Relaxed structures: Zn0.8125Cd0.1875Se0.8125Te0.1875/MgSe on InP(001)

Each layer is strained to the substrate's lattice, and an alloy is one quasirandom cell.

A superlattice of the two layers (Cd4Mg24Se43Te5Zn20), relaxed in r2SCAN:
96
Lattice="8.3226 0 0 0 8.3226 0 0 0 35.2052" pbc="T T T"
Zn 4.213 4.142 0.631
Zn 8.249 4.117 0.593
Zn 0.027 0.038 0.663
Zn 4.132 0.021 0.709
Se 6.26 0.121 1.971
Se 6.249 4.038 2.005
Se 2.057 0.01 2.109
Te 2.052 4.163 2.119
Cd 6.343 6.258 3.426
Zn 6.255 2.052 3.487
Zn 2.067 1.997 3.587
Zn 1.989 6.34 3.574
Se 4.195 2.044 4.896
Se 8.289 2.057 4.916
Se 0.061 6.289 5.094
Te 4.118 6.277 5.068
Zn 8.25 4.117 6.315
Zn 0.012 0.08 6.416
Zn 4.244 4.011 6.372
Zn 4.178 0.152 6.476
Se 2.078 0.132 7.804
Se 6.266 0.122 7.782
Se 6.258 4.033 7.782
Te 2.07 4.057 7.819
Zn 6.254 2.054 9.283
Cd 6.231 6.25 9.252
Zn 2.068 1.996 9.388
Cd 2.083 6.342 9.394
Se 4.181 2.037 10.701
Se 8.296 2.037 10.694
Se 4.206 6.268 10.948
Se 8.269 6.27 10.933
Zn 4.224 4.082 12.123
Zn 8.245 4.077 12.092
Zn 4.149 0.065 12.23
Zn 8.3 0.076 12.202
Se 6.241 0.147 13.548
Se 6.249 3.991 13.513
Se 2.049 0.047 13.595
Te 2.057 4.117 13.594
Cd 6.336 6.222 14.916
Zn 1.998 6.337 14.996
Zn 2.063 1.992 15.13
Zn 6.244 2.067 15.07
Se 4.172 2.062 16.466
Se 8.298 2.062 16.478
Se 0.094 6.256 16.541
Te 4.09 6.257 16.538
Mg 0.003 0.017 18.026
Mg 0.023 4.141 17.992
Mg 4.169 0.133 18.138
Mg 4.15 4.026 18.103
Se 6.276 4.139 19.53
Se 2.056 0.035 19.575
Se 6.277 0.021 19.573
Se 2.056 4.125 19.566
Mg 2.08 6.24 21.027
Mg 6.247 6.232 21.027
Mg 2.06 2.082 21.098
Mg 6.27 2.091 21.073
Se 4.171 2.084 22.548
Se 0.002 6.239 22.535
Se 4.164 6.239 22.524
Se 8.319 2.084 22.594
Mg 4.164 4.168 24.037
Mg 4.165 8.317 24.033
Mg 0 4.177 24.056
Mg 8.322 8.308 24.052
Se 2.087 4.165 25.537
Se 6.238 4.165 25.541
Se 2.086 8.32 25.536
Se 6.238 8.32 25.54
Mg 2.081 2.082 27.031
Mg 6.241 2.081 27.034
Mg 2.082 6.241 27.032
Mg 6.24 6.242 27.035
Se 0.001 2.085 28.531
Se 4.159 2.085 28.53
Se 0 6.239 28.524
Se 4.16 6.238 28.523
Mg 4.163 4.167 30.027
Mg 8.317 4.166 30.032
Mg 0.003 8.319 30.018
Mg 4.154 8.318 30.012
Se 2.082 4.182 31.52
Se 6.236 4.171 31.535
Se 2.082 8.304 31.515
Se 6.236 8.314 31.496
Mg 2.09 2.081 32.972
Mg 6.224 2.061 32.99
Mg 2.08 6.244 33.049
Mg 6.236 6.263 33.027
Se 0.007 2.058 34.441
Se 4.146 2.062 34.491
Se 4.17 6.266 34.543
Se 8.307 6.258 34.529
